Relaxed structures: P42/mnm MoO2(100) on C2221 Y3TaO7(110)

7 cells of MoO2(100) on 2 of Y3TaO7(110), with [012] along [001]; the film is strained by +3.7% and −1.1% in the plane and −1.3% along its normal. The learned potential PET-MAD placed the film on the substrate, for up to three pairs of terminations. DFT then relaxed up to 6 Å on each side of the interface, with the rest of the substrate held and the rest of the film rigid, and the same atoms of each slab alone.

The interface (35 Mo, 154 O, 12 Ta and 36 Y atoms), relaxed in r2SCAN+rVV10:
237
Lattice="0 7.4245 0 -12.8481 0 0 0 0 44.8" pbc="T T F"
O -9.116 2.911 7.112
O -2.692 2.911 7.112
O -6.574 3.998 8.285
O -0.15 3.998 8.285
O -6.636 7.154 8.271
O -0.212 7.154 8.271
O -9.013 5.577 8.38
O -2.589 5.577 8.38
O -10.273 0.383 8.55
O -3.849 0.383 8.55
Ta -8.492 3.655 8.583
Ta -2.068 3.655 8.583
Y -11.876 1.955 8.72
Y -5.452 1.955 8.72
Y -11.462 5.593 8.723
Y -5.038 5.593 8.723
Ta -8.443 7.366 8.908
Ta -2.019 7.366 8.908
O -7.814 1.823 9.254
O -1.39 1.823 9.254
O -10.462 3.604 9.332
O -4.038 3.604 9.332
O -11.773 1.746 10.849
O -5.349 1.746 10.849
O -8.305 3.871 10.786
O -1.881 3.871 10.786
O -8.434 7.16 10.752
O -2.01 7.16 10.752
O -11.733 5.653 10.905
O -5.309 5.653 10.905
Y -7.485 1.853 11.572
Y -1.061 1.853 11.572
Y -10.441 3.727 11.573
Y -4.017 3.727 11.573
Y -10.739 0 12.027
Y -4.315 0 12.027
Y -7.357 5.468 11.981
Y -0.933 5.468 11.981
O -9.542 1.867 12.598
O -3.118 1.867 12.598
O -9.446 5.568 12.652
O -3.022 5.568 12.652
O -6.532 0.188 12.856
O -0.108 0.188 12.856
O -6.658 3.405 12.952
O -0.234 3.405 12.952
O -6.94 5.568 14.436
O -0.516 5.568 14.436
O -10.857 7.236 14.35
O -4.433 7.236 14.35
O -10.906 4.02 14.501
O -4.482 4.02 14.501
Y -9.802 1.91 14.842
Y -3.378 1.91 14.842
Ta -12.786 3.712 14.838
Ta -6.362 3.712 14.838
Y -9.354 5.622 14.847
Y -2.93 5.622 14.847
Ta -12.794 0 14.851
Ta -6.37 0 14.851
O -8.249 0.308 15.188
O -1.825 0.308 15.188
O -12.216 1.856 15.253
O -5.792 1.856 15.253
O -8.299 3.524 15.339
O -1.875 3.524 15.339
O -12.498 7.117 16.737
O -6.074 7.117 16.737
O -12.624 3.9 16.833
O -6.2 3.9 16.833
O -9.71 1.856 17.037
O -3.286 1.856 17.037
O -9.627 5.568 17.096
O -3.203 5.568 17.096
Y -11.814 1.802 17.669
Y -5.39 1.802 17.669
Y -8.414 3.712 17.721
Y -1.99 3.712 17.721
Y -8.64 0 18.038
Y -2.216 0 18.038
Y -11.663 5.515 18.091
Y -5.239 5.515 18.091
O -7.426 1.856 18.663
O -1.002 1.856 18.663
O -7.343 5.568 18.722
O -0.919 5.568 18.722
O -10.853 0.188 18.927
O -4.429 0.188 18.927
O -10.979 3.405 19.023
O -4.555 3.405 19.023
O -2.331 7.238 20.441
O -8.779 3.962 20.521
O -2.359 3.974 20.461
O -11.265 5.561 20.483
O -4.842 5.563 20.511
O -8.771 7.233 20.451
Y -7.715 1.894 20.88
Y -1.293 1.944 20.87
Ta -10.67 3.714 20.917
Ta -4.234 3.713 20.938
Y -7.245 5.585 20.899
Y -0.831 5.589 20.903
Ta -10.712 7.399 20.913
Ta -4.24 7.411 20.946
O -12.584 0.345 21.246
O -6.133 0.326 21.288
O -10.162 1.838 21.334
O -3.679 1.849 21.375
O -12.585 3.515 21.383
O -6.169 3.476 21.464
O -3.874 4.039 22.849
O -10.58 7.023 22.84
O -4.052 7.037 22.844
O -10.436 3.974 22.916
O -7.746 1.803 23.089
O -1.14 1.989 23.081
O -7.537 5.658 23.051
O -0.938 5.68 23.09
Y -9.839 1.696 23.684
Y -6.25 0.069 23.772
Y -3.221 1.849 23.843
Y -6.56 3.544 23.776
Y -12.686 3.752 23.811
Y -0.1 0.198 23.857
O -5.284 1.909 24.279
Y -9.441 5.536 24.346
Y -3.031 5.442 24.35
O -11.672 2.103 24.873
O -2.311 7.395 24.86
O -9.727 0.101 25.261
O -9.008 2.799 25.422
O -5.216 5.986 25.393
O -1.032 4.686 25.485
O -11.216 4.758 25.547
O -7.551 4.937 25.509
O -7.24 0.516 25.74
O -1.752 2.182 25.725
O -3.77 3.72 25.676
O -12.771 7.098 25.962
Mo -10.654 2.971 26.564
Mo -1.756 0.413 26.72
Mo -8.987 1.174 26.674
Mo -6.926 6.318 26.733
Mo -5.334 4.541 26.785
Mo -12.721 5.359 26.767
Mo -3.209 2.33 27.006
O -12.396 3.6 27.645
O -10.652 1.416 27.735
O -5.117 2.643 27.686
O -1.454 5.944 27.74
O -8.656 6.758 27.681
O -3.326 0.525 27.854
O -9.708 4.051 27.951
O -6.844 4.731 27.974
O -4.126 5.201 28.032
O -0.578 1 28.117
O -7.841 2.059 28.079
O -11.495 6.238 28.166
O -5.915 7.341 28.173
O -2.194 3.188 28.283
Mo -6.178 1.691 29.121
Mo -8.119 3.838 29.137
Mo -9.731 5.761 29.089
Mo -11.741 0.637 29.15
Mo -0.447 2.616 29.214
Mo -2.537 5.008 29.197
Mo -4.249 6.854 29.206
O -9.969 0.129 30.127
O -0.761 4.46 30.142
O -4.481 1.29 30.178
O -6.263 3.336 30.212
O -8.117 5.526 30.248
O -11.682 2.307 30.253
O -2.581 6.627 30.275
O -7.184 0.751 30.51
O -9.027 2.845 30.527
O -3.518 3.969 30.546
O -10.836 4.941 30.511
O -1.629 1.813 30.562
O -5.345 6.018 30.554
O -12.709 7.115 30.552
Mo -1.538 0.06 31.586
Mo -8.88 1.12 31.586
Mo -3.373 2.181 31.586
Mo -10.715 3.241 31.586
Mo -5.209 4.302 31.586
Mo -12.55 5.363 31.586
Mo -7.044 6.423 31.586
O -3.24 0.451 32.65
O -10.582 1.512 32.65
O -5.076 2.572 32.65
O -12.417 3.633 32.65
O -6.911 4.694 32.65
O -1.405 5.754 32.65
O -8.746 6.815 32.65
O -0.495 0.974 32.994
O -7.836 2.035 32.994
O -2.33 3.096 32.994
O -9.672 4.156 32.994
O -4.165 5.217 32.994
O -11.507 6.278 32.994
O -6.001 7.338 32.994
Mo -11.623 0.604 33.974
Mo -6.117 1.665 33.974
Mo -0.611 2.725 33.974
Mo -7.952 3.786 33.974
Mo -2.446 4.847 33.974
Mo -9.788 5.907 33.974
Mo -4.282 6.968 33.974
O -9.925 0.221 35.106
O -4.418 1.282 35.106
O -11.76 2.342 35.106
O -6.254 3.403 35.106
O -0.748 4.463 35.106
O -8.089 5.524 35.106
O -2.583 6.585 35.106
O -7.111 0.802 35.521
O -1.605 1.863 35.521
O -8.947 2.924 35.521
O -3.44 3.984 35.521
O -10.782 5.045 35.521
O -5.276 6.106 35.521
O -12.617 7.166 35.521
Mo -1.558 0.052 36.368
Mo -8.9 1.112 36.368
Mo -3.393 2.173 36.368
Mo -10.735 3.233 36.368
Mo -5.229 4.294 36.368
Mo -12.57 5.355 36.368
Mo -7.064 6.415 36.368
O -2.635 0.979 37.655
O -9.976 2.039 37.655
O -4.47 3.1 37.655
O -11.812 4.16 37.655
O -6.306 5.221 37.655
O -0.799 6.282 37.655
O -8.141 7.342 37.655

The strained slab of P42/mnm MoO2(100) alone (35 Mo and 70 O atoms), relaxed in r2SCAN+rVV10:
105
Lattice="0 7.4245 0 -12.8481 0 0 0 0 25.6" pbc="T T F"
O -9.772 2.406 6.707
O -6.193 5.553 6.669
O -2.402 1.467 6.756
O -11.477 4.764 6.822
O -0.427 6.756 6.789
O -3.86 3.798 7.017
O -7.417 0.796 7.146
Mo -1.647 0.178 8.047
Mo -10.831 3.402 8.032
Mo -5.351 4.479 8.023
Mo -7.022 6.575 8.01
Mo -8.989 1.412 8.066
Mo -3.341 2.31 8.135
Mo -12.623 5.584 8.16
O -3.459 0.44 8.816
O -5.221 2.625 8.83
O -1.633 5.785 8.838
O -8.848 6.921 8.798
O -10.833 1.6 8.868
O -12.609 3.694 8.856
O -7.132 4.765 8.903
O -0.672 1.055 9.349
O -9.832 4.272 9.307
O -4.364 5.293 9.348
O -7.979 2.225 9.425
O -2.403 3.222 9.449
O -11.561 6.46 9.401
O -6.083 7.417 9.403
Mo -6.219 1.769 10.434
Mo -9.783 5.952 10.433
Mo -11.837 0.869 10.456
Mo -0.619 2.748 10.464
Mo -8.15 4.039 10.452
Mo -2.673 5.08 10.451
Mo -4.337 7.022 10.46
O -10.028 0.367 11.375
O -4.488 1.431 11.416
O -6.351 3.568 11.39
O -0.868 4.607 11.38
O -11.801 2.541 11.487
O -8.123 5.74 11.473
O -2.632 6.774 11.468
O -7.241 0.931 11.81
O -1.722 1.97 11.838
O -9.081 3.063 11.847
O -3.591 4.115 11.826
O -10.893 5.158 11.804
O -12.759 7.301 11.835
O -5.386 6.219 11.854
Mo -1.62 0.228 12.862
Mo -8.961 1.288 12.862
Mo -3.455 2.349 12.862
Mo -10.797 3.41 12.862
Mo -5.291 4.47 12.862
Mo -12.632 5.531 12.862
Mo -7.126 6.591 12.862
O -3.322 0.619 13.926
O -10.664 1.68 13.926
O -5.157 2.74 13.926
O -12.499 3.801 13.926
O -6.993 4.862 13.926
O -1.487 5.922 13.926
O -8.828 6.983 13.926
O -6.083 0.082 14.271
O -0.577 1.143 14.271
O -7.918 2.203 14.271
O -2.412 3.264 14.271
O -9.754 4.324 14.271
O -4.247 5.385 14.271
O -11.589 6.446 14.271
Mo -11.705 0.772 15.251
Mo -6.199 1.833 15.251
Mo -0.693 2.893 15.251
Mo -8.034 3.954 15.251
Mo -2.528 5.015 15.251
Mo -9.87 6.075 15.251
Mo -4.364 7.136 15.251
O -10.007 0.389 16.383
O -4.5 1.45 16.383
O -11.842 2.51 16.383
O -6.336 3.571 16.383
O -0.83 4.632 16.383
O -8.171 5.692 16.383
O -2.665 6.753 16.383
O -7.193 0.971 16.798
O -1.687 2.031 16.798
O -9.028 3.092 16.798
O -3.522 4.152 16.798
O -10.864 5.213 16.798
O -5.358 6.274 16.798
O -12.699 7.334 16.798
Mo -1.64 0.22 17.644
Mo -8.982 1.28 17.644
Mo -3.475 2.341 17.644
Mo -10.817 3.401 17.644
Mo -5.311 4.462 17.644
Mo -12.652 5.523 17.644
Mo -7.146 6.583 17.644
O -8.223 0.086 18.932
O -2.717 1.147 18.932
O -10.058 2.207 18.932
O -4.552 3.268 18.932
O -11.894 4.329 18.932
O -6.388 5.389 18.932
O -0.881 6.45 18.932

The interface (35 Mo, 154 O, 12 Ta and 36 Y atoms), relaxed in r2SCAN+rVV10:
237
Lattice="0 7.4245 0 -12.8481 0 0 0 0 44.8" pbc="T T F"
O -10.548 3.737 7.212
O -4.124 3.737 7.212
O -7.382 1.874 7.36
O -0.958 1.874 7.36
O -7.415 5.501 7.568
O -0.991 5.501 7.568
Y -9.498 1.954 7.919
Y -3.074 1.954 7.919
Y -12.584 3.684 8.066
Y -6.16 3.684 8.066
Y -9.423 5.281 8.329
Y -2.999 5.281 8.329
Y -6.603 7.416 8.407
Y -0.179 7.416 8.407
O -11.442 5.785 8.949
O -5.018 5.785 8.949
O -11.543 1.722 8.979
O -5.119 1.722 8.979
O -8.778 0.171 9.187
O -2.354 0.171 9.187
O -8.801 3.376 9.343
O -2.377 3.376 9.343
O -6.569 3.981 10.725
O -0.145 3.981 10.725
O -6.606 7.205 10.722
O -0.182 7.205 10.722
O -9.032 5.548 10.796
O -2.607 5.548 10.796
Y -11.466 5.624 11.147
Y -5.042 5.624 11.147
Y -11.878 1.871 11.164
Y -5.454 1.871 11.164
Ta -8.446 3.713 11.216
Ta -2.022 3.713 11.216
Ta -8.531 7.417 11.191
Ta -2.107 7.417 11.191
O -10.393 0.242 11.637
O -3.969 0.242 11.637
O -7.907 1.852 11.602
O -1.483 1.852 11.602
O -10.393 3.516 11.685
O -3.97 3.516 11.685
O -8.177 7.117 13.075
O -1.753 7.117 13.075
O -8.303 3.9 13.171
O -1.879 3.9 13.171
O -11.813 1.856 13.376
O -5.388 1.856 13.376
O -11.73 5.568 13.434
O -5.306 5.568 13.434
Y -7.493 1.802 14.007
Y -1.069 1.802 14.007
Y -10.516 3.712 14.059
Y -4.092 3.712 14.059
Y -10.742 0 14.377
Y -4.318 0 14.377
Y -7.341 5.515 14.429
Y -0.917 5.515 14.429
O -9.528 1.856 15.002
O -3.105 1.856 15.002
O -9.446 5.568 15.06
O -3.022 5.568 15.06
O -6.532 0.188 15.265
O -0.108 0.188 15.265
O -6.658 3.405 15.361
O -0.234 3.405 15.361
O -6.94 5.568 16.845
O -0.516 5.568 16.845
O -10.857 7.236 16.759
O -4.433 7.236 16.759
O -10.906 4.02 16.909
O -4.482 4.02 16.909
Ta -12.786 3.712 17.247
Ta -6.362 3.712 17.247
Ta -12.794 0 17.259
Ta -6.37 0 17.259
Y -9.802 1.91 17.251
Y -3.378 1.91 17.251
Y -9.354 5.622 17.255
Y -2.93 5.622 17.255
O -8.249 0.308 17.597
O -1.825 0.308 17.597
O -12.216 1.856 17.662
O -5.792 1.856 17.662
O -8.299 3.524 17.747
O -1.875 3.524 17.747
O -12.498 7.117 19.145
O -6.074 7.117 19.145
O -12.624 3.9 19.241
O -6.2 3.9 19.241
O -3.308 1.827 19.423
O -9.702 1.864 19.441
O -9.6 5.585 19.503
O -3.189 5.562 19.475
Y -11.801 1.828 20.071
Y -5.38 1.773 20.107
Y -8.434 3.714 20.142
Y -2.012 3.704 20.075
Y -2.183 7.397 20.419
Y -11.666 5.54 20.492
Y -5.228 5.499 20.499
Y -8.595 7.409 20.478
O -1.02 1.891 21.025
O -7.441 1.884 21.157
O -0.925 5.516 21.163
O -7.321 5.56 21.194
O -4.356 0.097 21.282
O -10.787 0.189 21.268
O -10.843 3.508 21.348
O -4.36 3.401 21.375
O -4.878 5.486 22.841
O -2.263 7.253 22.751
O -11.322 5.631 22.875
O -8.743 7.241 22.874
O -8.842 4.141 23.102
Ta -10.714 0.088 23.236
Y -1.345 1.958 23.233
Ta -10.738 3.751 23.23
Ta -4.302 3.595 23.27
O -2.41 4.076 23.256
Ta -4.204 7.328 23.265
O -12.545 0.494 23.41
Y -7.747 1.879 23.402
Y -7.197 5.615 23.391
Y -0.822 5.634 23.361
O -6.034 0.349 23.466
O -3.727 1.777 23.561
O -10.174 1.922 23.569
O -12.615 3.485 23.614
O -6.153 3.389 23.724
O -3.741 6.522 25.052
O -10.587 7.113 25.201
O -8.699 3.004 25.435
O -10.865 4.489 25.414
O -1.705 1.725 25.5
O -3.878 3.653 25.512
O -0.471 6.466 25.539
O -7.549 0.553 25.574
O -6.176 5.577 25.552
Mo -4.376 5.384 26.464
Mo -11.6 6.255 26.484
Mo -0.531 0.643 26.727
Mo -2.511 2.919 26.736
Mo -7.965 1.937 26.778
Mo -9.747 3.915 26.841
Mo -6.116 7.049 26.77
O -2.503 4.755 27.375
O -6.199 1.611 27.533
O -0.695 2.587 27.527
O -7.937 3.753 27.646
O -9.844 5.711 27.576
O -11.681 0.44 27.655
O -4.414 6.932 27.718
O -12.535 5.231 27.91
O -8.936 1.033 28.032
O -3.452 2.03 28.011
O -10.83 3.03 28.046
O -5.201 4.285 27.95
O -1.601 7.306 28.041
O -7.126 6.288 28.147
Mo -1.391 5.502 29.028
Mo -3.323 0.271 29.147
Mo -10.59 1.217 29.133
Mo -5.222 2.582 29.056
Mo -12.613 3.603 29.051
Mo -6.828 4.464 29.111
Mo -8.922 6.747 29.118
O -12.358 1.743 30.045
O -5.028 0.714 30.082
O -6.875 2.77 30.139
O -1.408 3.808 30.113
O -8.658 4.949 30.07
O -3.156 5.947 30.075
O -10.57 6.98 30.175
O -11.474 4.371 30.44
O -0.439 6.468 30.435
O -7.808 0.145 30.476
O -2.296 1.19 30.467
O -9.623 2.235 30.483
O -4.13 3.343 30.457
O -5.924 5.437 30.485
Mo -0.575 0.818 31.509
Mo -7.917 1.879 31.509
Mo -2.41 2.94 31.509
Mo -9.752 4 31.509
Mo -4.246 5.061 31.509
Mo -11.588 6.122 31.509
Mo -6.081 7.182 31.509
O -11.721 0.427 32.573
O -6.215 1.488 32.573
O -0.708 2.548 32.573
O -8.05 3.609 32.573
O -2.544 4.67 32.573
O -9.885 5.73 32.573
O -4.379 6.791 32.573
O -8.96 0.964 32.917
O -3.454 2.025 32.917
O -10.795 3.086 32.917
O -5.289 4.146 32.917
O -12.631 5.207 32.917
O -7.125 6.268 32.917
O -1.618 7.328 32.917
Mo -3.338 0.274 33.897
Mo -10.679 1.335 33.897
Mo -5.173 2.395 33.897
Mo -12.515 3.456 33.897
Mo -7.008 4.517 33.897
Mo -1.502 5.577 33.897
Mo -8.844 6.638 33.897
O -5.036 0.657 35.03
O -12.378 1.718 35.03
O -6.872 2.779 35.03
O -1.365 3.839 35.03
O -8.707 4.9 35.03
O -3.201 5.96 35.03
O -10.543 7.021 35.03
O -7.85 0.076 35.445
O -2.344 1.136 35.445
O -9.685 2.197 35.445
O -4.179 3.258 35.445
O -11.521 4.318 35.445
O -6.014 5.379 35.445
O -0.508 6.439 35.445
Mo -0.555 0.827 36.291
Mo -7.897 1.887 36.291
Mo -2.39 2.948 36.291
Mo -9.732 4.008 36.291
Mo -4.226 5.069 36.291
Mo -11.568 6.13 36.291
Mo -6.061 7.19 36.291
O -6.82 0.96 37.578
O -1.314 2.021 37.578
O -8.655 3.082 37.578
O -3.149 4.142 37.578
O -10.491 5.203 37.578
O -4.984 6.263 37.578
O -12.326 7.324 37.578
